Relaxed structures from a DFT study of the aqueous equilibrium [Ti(H2O)6]³⁺ + F⁻ ⇌ [TiF(H2O)5]²⁺ + H2O

They can include metastable forms and fragments. Learned potentials proposed many of the starting structures.

A dissolved species (1 F, 10 H, 5 O and 1 Ti atoms, charge +2, doublet), relaxed in B3LYP-D4 in a continuum of water:
17
pbc="F F F"
Ti 0.278 0.505 0.103
F 1.147 2.037 0.532
O -1.617 1.175 0.655
O -0.082 1.131 -1.87
O 1.962 -0.533 -0.552
O -0.768 -1.317 -0.423
O 0.527 -0.314 2.02
H -0.221 -0.418 2.632
H 2.123 -0.739 -1.488
H -0.975 1.367 -2.174
H -2.062 0.902 1.475
H -1.637 -1.502 -0.028
H -2.308 1.414 0.014
H -0.284 -2.16 -0.435
H 0.376 0.723 -2.625
H 2.407 -1.217 -0.023
H 1.135 -1.053 2.188

A dissolved species (1 F, 12 H, 6 O and 1 Ti atoms, charge +2, doublet), relaxed in B3LYP-D4 in a continuum of water:
20
pbc="F F F"
Ti -0.142 0.169 0.374
F -0.665 0.91 1.983
O 0.14 0.65 -1.769
O -2.116 -0.235 -0.22
O 1.917 0.344 0.669
O 0.458 -1.719 -0.644
O -0.159 2.386 0.039
O -0.362 -1.553 1.752
H 0.056 -0.068 -2.416
H -0.375 1.392 -2.128
H -2.497 0.11 -1.044
H -2.525 -1.1 -0.051
H 2.459 1.006 0.208
H 2.489 -0.416 0.864
H -0.215 -2.185 -1.168
H 1.265 -1.713 -1.186
H -0.224 2.859 0.885
H 0.572 2.805 -0.445
H 0.229 -2.309 1.601
H -0.305 -1.333 2.696

A dissolved species (1 F, 10 H, 5 O and 1 Ti atoms, charge +2, doublet), relaxed in B3LYP-D4 in a continuum of water:
17
pbc="F F F"
Ti -0.152 0.224 0.522
F -0.622 1.023 2.08
O -2.09 -0.21 -0.114
O 1.904 0.466 0.786
O 0.438 -0.733 -1.33
O -0.225 2.027 -0.554
O -0.031 -1.682 1.396
H -2.461 -1.108 -0.117
H -2.541 0.294 -0.811
H 2.497 -0.274 1.001
H 2.428 1.123 0.297
H 1.289 -0.494 -1.735
H -0.204 -0.804 -2.056
H -0.922 2.197 -1.21
H 0.583 2.456 -0.885
H -0.707 -2.36 1.229
H 0.817 -2.146 1.5

A dissolved species (1 F, 12 H, 6 O and 1 Ti atoms, charge +2, doublet), relaxed in B3LYP-D4 in a continuum of water:
20
pbc="F F F"
Ti -0.11 0.174 0.39
F -0.723 0.896 1.975
O 0.221 0.685 -1.738
O -2.057 -0.281 -0.261
O 1.936 0.385 0.736
O 0.525 -1.696 -0.639
O -0.14 2.396 0.075
O -0.193 -1.528 1.802
H 0.163 -0.024 -2.399
H -0.29 1.429 -2.098
H -2.448 -1.158 -0.11
H -2.419 0.055 -1.097
H 2.482 1.044 0.275
H 2.513 -0.361 0.967
H -0.105 -2.108 -1.253
H 1.381 -1.685 -1.099
H -0.247 2.86 0.921
H 0.613 2.822 -0.368
H -0.875 -1.482 2.492
H -0.226 -2.423 1.429

A dissolved species with 12 outer waters (1 F, 34 H, 17 O and 1 Ti atoms, charge +2, doublet), relaxed in B3LYP-D4 in a continuum of water:
53
pbc="F F F"
Ti 1.635 1.294 -0.757
F 2.694 2.689 -1.302
O -0.058 2.504 -0.452
O 0.932 0.883 -2.716
O 3.151 -0.156 -0.991
O 0.436 -0.346 -0.157
O 2.099 1.46 1.283
H 1.307 1.669 1.845
H 2.951 -0.83 -1.685
H -0.044 0.898 -2.781
H -0.343 2.534 0.498
H -0.334 -0.258 0.474
H -0.825 2.226 -1.012
H 0.231 -1.107 -0.758
H 1.256 0.017 -3.07
H 3.376 -0.607 -0.138
H 2.563 0.659 1.635
O -0.164 -2.381 -1.839
H -0.918 -2.047 -2.39
H -0.442 -3.236 -1.477
O -2.145 -1.2 -3.266
H -2.134 -1.253 -4.234
H -2.032 -0.248 -3.044
O 2.082 -1.545 -3.063
H 2.431 -2.025 -3.828
H 1.325 -2.072 -2.707
O -1.64 -0.11 1.484
H -2.421 0.065 0.906
H -1.848 -0.917 2.013
O 6.062 -0.565 2.546
H 6.126 -0.499 3.512
H 6.645 -1.306 2.314
O -0.326 2.142 2.2
H -0.665 2.693 2.943
H -0.892 1.335 2.138
O -4.324 -1.792 -1.671
H -4.151 -2.612 -1.183
H -3.581 -1.71 -2.313
O -3.611 0.444 -0.327
H -4.381 0.973 -0.069
H -3.968 -0.383 -0.746
O 3.522 -0.826 1.606
H 3.115 -1.62 1.984
H 4.439 -0.78 1.982
O -2.206 -2.371 2.946
H -2.023 -2.273 3.894
H -1.671 -3.133 2.672
O -1.193 3.765 4.248
H -2.126 4.022 4.168
H -1.13 3.356 5.126
O -1.885 1.404 -2.181
H -2.325 2.06 -2.744
H -2.571 1.118 -1.518

A dissolved species with 12 outer waters (1 F, 34 H, 17 O and 1 Ti atoms, charge +2, doublet), relaxed in B3LYP-D4 in a continuum of water:
53
pbc="F F F"
Ti 0.263 1.263 0.37
F 0.425 3.061 0.73
O -1.793 1.139 0.813
O -0.183 1.685 -1.631
O 2.323 1.028 -0.054
O 0.119 -0.799 -0.061
O 0.68 0.696 2.359
H -0.077 0.282 2.842
H 2.54 0.629 -0.939
H -0.999 2.219 -1.847
H -1.971 0.684 1.674
H -0.487 -1.169 -0.753
H -2.428 0.765 0.146
H 0.827 -1.473 0.123
H -0.027 1.04 -2.366
H 2.784 0.486 0.635
H 1.5 0.147 2.467
O 2.036 -2.602 0.471
H 1.752 -3.488 0.743
H 2.623 -2.724 -0.324
O 3.001 -0.575 2.022
H 2.781 -1.435 1.595
H 3.81 -0.706 2.57
O -1.573 -1.624 -1.984
H -2.363 -1.098 -1.695
H -1.859 -2.548 -2.042
O -4.548 1.762 -2.782
H -5.408 2.161 -2.572
H -4.632 1.441 -3.695
O 0.235 -0.25 -3.461
H 0.017 -0.127 -4.397
H -0.447 -0.859 -3.085
O 5.259 -0.828 3.574
H 5.953 -1.375 3.173
H 5.083 -1.25 4.43
O 2.776 -0.135 -2.447
H 1.893 -0.203 -2.887
H 3.34 0.359 -3.062
O -1.744 -0.12 3.224
H -1.969 -1.063 3.257
H -2.128 0.285 4.042
O -2.296 3.222 -2.095
H -3.107 2.758 -2.405
H -2.121 3.905 -2.76
O -3.487 0.006 -0.97
H -4.209 -0.452 -0.513
H -3.924 0.613 -1.617
O 3.64 -2.626 -1.689
H 3.42 -3.271 -2.379
H 3.362 -1.75 -2.053
O -2.744 1.117 5.429
H -3.664 0.884 5.634
H -2.254 0.907 6.241
